Relaxed surfaces of GeSnS4 (Pban)

Miller indices refer to the conventional cell with roughly a = 5.1 Å, b = 11.0 Å, c = 5.1 Å. A slab's termination, or an adsorbate's site, needn't be the most stable one. Unless it was free, the lattice is the bulk crystal's, which may come from another functional.

A (010) slab (2 Ge, 8 S and 2 Sn atoms), relaxed in r2SCAN+rVV10:
12
Lattice="5.1245 0 0 0 5.11 0 0 0 22.7165" pbc="T T F"
S 3.933 1.191 7.131
S 1.191 3.919 7.131
Ge 0 0 8.592
Sn 2.562 2.555 8.589
S 1.199 1.191 10.049
S 3.925 3.919 10.049
S 3.925 1.364 12.667
S 1.199 3.746 12.667
Sn 2.562 0 14.128
Ge 0 2.555 14.125
S 1.191 1.364 15.585
S 3.933 3.746 15.585

A (010) slab (4 Ge, 16 S and 4 Sn atoms), relaxed in r2SCAN+rVV10 with the first 12 atoms held:
24
Lattice="5.1245 0 0 0 5.11 0 0 0 33.7531" pbc="T T F"
S 3.928 1.363 12.658
S 1.196 3.747 12.658
Sn 2.562 0 14.117
Ge 0 2.555 14.117
S 1.196 1.363 15.577
S 3.928 3.747 15.577
S 3.928 1.192 18.177
S 1.196 3.918 18.177
Ge 0 0 19.636
Sn 2.562 2.555 19.636
S 1.196 1.192 21.095
S 3.928 3.918 21.095
S 3.933 1.191 7.131
S 1.191 3.919 7.131
Ge 0 0 8.592
Sn 2.562 2.555 8.589
S 1.199 1.191 10.049
S 3.925 3.919 10.049
S 3.925 1.364 23.704
S 1.199 3.746 23.704
Sn 2.562 0 25.164
Ge 0 2.555 25.161
S 1.191 1.364 26.622
S 3.933 3.746 26.622
